Relaxed structures from a DFT study of one V atom on free-standing graphene with a six-atom hole (one ring) whose 6 rim atoms are replaced by N

They can include metastable forms and reference structures, such as a clean host or a free molecule. Learned potentials proposed many of the starting structures, and made any amorphous part.

A slab (C60N6V, net moment 1 μB), relaxed in r2SCAN+rVV10:
67
Lattice="14.7285 0 0 -7.3642 12.7552 0 0 0 14" pbc="T T F"
C 3.644 0.709 0.032
C 6.154 0.691 0.033
C 8.634 0.693 0.033
C 11.15 0.727 0.032
N 2.459 1.381 0.032
C 4.911 1.391 0.033
C 7.395 1.398 0.033
C 9.876 1.395 0.033
N 12.311 1.403 0.032
C 2.465 2.734 0.032
C 12.315 2.747 0.032
N 0.03 2.816 0.033
C 4.923 2.808 0.033
C 7.394 2.816 0.033
C 9.864 2.811 0.033
C -1.136 3.485 0.032
C 1.195 3.484 0.032
C 3.686 3.502 0.033
C 6.16 3.525 0.033
C 8.626 3.525 0.033
C 11.098 3.508 0.033
C -1.187 4.919 0.033
C 1.254 4.92 0.033
C 3.705 4.934 0.033
C 6.165 4.944 0.033
C 8.626 4.942 0.033
C 11.087 4.933 0.033
C -2.416 5.641 0.033
C 0.033 5.639 0.033
C 2.482 5.645 0.033
C 9.857 5.648 0.033
C 4.937 5.658 0.033
C 7.395 5.663 0.033
C -2.421 7.064 0.033
C 0.034 7.068 0.033
C 2.492 7.07 0.033
C 4.95 7.09 0.033
C 7.399 7.082 0.033
C 9.854 7.073 0.033
C -3.654 7.779 0.033
C -1.194 7.777 0.033
C 1.264 7.78 0.034
C 3.725 7.792 0.033
C 6.182 7.822 0.033
C 8.625 7.797 0.032
C -3.667 9.206 0.032
C -1.203 9.203 0.034
C 1.267 9.203 0.034
C 3.741 9.217 0.033
C 8.606 9.217 0.032
C 6.226 9.256 0.032
C -4.887 9.93 0.032
C -2.434 9.91 0.033
C 0.035 9.909 0.034
C 2.507 9.917 0.033
C 4.964 9.976 0.032
N 7.424 9.951 0.03
N -4.932 11.325 0.031
C -2.466 11.333 0.033
C 0.031 11.329 0.033
C 2.523 11.334 0.033
N 4.974 11.337 0.032
V -6.88 12 0.031
C -3.726 12.014 0.032
C -1.215 12.034 0.033
C 1.275 12.034 0.033
C 3.8 12.008 0.032

A slab (C60N6V, net moment 1 μB), relaxed in r2SCAN+rVV10:
67
Lattice="14.7285 0 0 -7.3642 12.7552 0 0 0 14" pbc="T T F"
V 0.489 0.691 0.019
C 3.603 0.712 0.019
C 6.109 0.694 0.019
C 8.596 0.695 0.02
C 11.118 0.72 0.02
N 2.393 1.403 0.019
C 4.858 1.395 0.019
C 7.353 1.401 0.019
C 9.842 1.395 0.019
N 12.289 1.394 0.019
C 12.285 2.75 0.019
N 0.019 2.778 0.019
C 2.436 2.8 0.019
C 4.889 2.819 0.02
C 7.357 2.82 0.02
C 9.828 2.812 0.019
C -1.174 3.469 0.019
C 1.201 3.511 0.019
C 3.654 3.523 0.02
C 6.118 3.526 0.02
C 8.588 3.526 0.019
C 11.062 3.512 0.019
C -1.222 4.906 0.018
C 1.219 4.932 0.019
C 8.586 4.949 0.019
C 11.046 4.936 0.018
C 3.668 4.95 0.02
C 6.128 4.952 0.02
C -2.455 5.638 0.018
C -0.006 5.646 0.019
C 2.448 5.656 0.02
C 4.901 5.665 0.02
C 7.355 5.661 0.02
C 9.814 5.659 0.019
C -2.468 7.07 0.018
C -0.01 7.067 0.019
C 2.451 7.082 0.02
C 4.906 7.087 0.02
C 7.355 7.091 0.02
C 9.804 7.084 0.018
C -3.702 7.797 0.018
C -1.24 7.784 0.019
C 1.22 7.787 0.02
C 3.681 7.796 0.02
C 6.135 7.81 0.02
C 8.576 7.809 0.019
C -3.72 9.228 0.018
C -1.245 9.204 0.019
C 1.221 9.204 0.02
C 3.692 9.221 0.021
C 6.185 9.244 0.02
C 8.516 9.246 0.019
C -2.482 9.922 0.019
C -0.01 9.913 0.02
C 2.459 9.918 0.021
N 7.351 9.914 0.02
C -4.942 9.999 0.019
C 4.908 9.982 0.02
C -2.492 11.338 0.019
C -0.009 11.331 0.02
C 2.471 11.334 0.02
N 4.906 11.327 0.02
N -4.949 11.352 0.019
C -3.758 12.023 0.019
C -1.251 12.038 0.019
C 1.229 12.036 0.02
C 3.744 12.002 0.02

A slab (C60N6V, net moment 1 μB), relaxed in r2SCAN+rVV10:
67
Lattice="14.7285 0 0 -7.3642 12.7552 0 0 0 14" pbc="T T F"
C 3.608 0.73 7.001
C 6.122 0.707 7
C 8.604 0.709 7
C 11.121 0.741 7.002
N 2.433 1.405 7.002
C 4.879 1.406 7
C 7.363 1.413 7
C 9.845 1.409 7
N 12.281 1.418 7.002
N 0 2.829 7.002
C 2.437 2.755 7.001
C 4.891 2.824 7
C 7.363 2.831 7
C 9.834 2.826 7
C 12.285 2.762 7.001
C -1.167 3.499 7.001
C 1.163 3.501 7.001
C 3.658 3.521 7.001
C 6.129 3.541 7
C 8.594 3.541 7
C 11.066 3.524 6.999
C -1.218 4.933 6.999
C 1.222 4.935 7
C 3.675 4.95 7
C 11.056 4.949 6.998
C 6.134 4.959 7
C 8.595 4.958 6.999
C -2.448 5.656 6.998
C 0.001 5.654 7
C 2.45 5.66 7
C 4.905 5.672 7
C 7.364 5.68 6.999
C 9.825 5.665 6.998
C -2.451 7.078 6.998
C 0.003 7.082 7
C 2.459 7.083 7
C 4.916 7.102 7
C 7.367 7.096 6.999
C 9.823 7.09 6.997
C -3.685 7.795 6.997
C -1.226 7.792 6.999
C 1.231 7.794 7
C 3.692 7.805 7
C 6.147 7.835 6.999
C 8.592 7.816 6.998
C -3.697 9.22 6.998
C -1.233 9.216 7
C 1.236 9.217 7
C 3.708 9.23 7
C 8.574 9.233 6.999
C 6.182 9.261 7
C -4.921 9.949 6.999
C -2.468 9.925 6.999
C 0.002 9.924 7
C 2.475 9.93 7.001
C 4.933 9.982 7.001
N 7.385 9.965 7.001
N -4.964 11.338 7.001
C -2.499 11.348 7
C 0 11.344 7
C 2.496 11.349 7.001
N 4.952 11.35 7.002
C -3.771 12.024 7
C -1.249 12.049 7
C 1.245 12.049 7
C 3.776 12.021 7.002
V 7.698 11.963 7.003
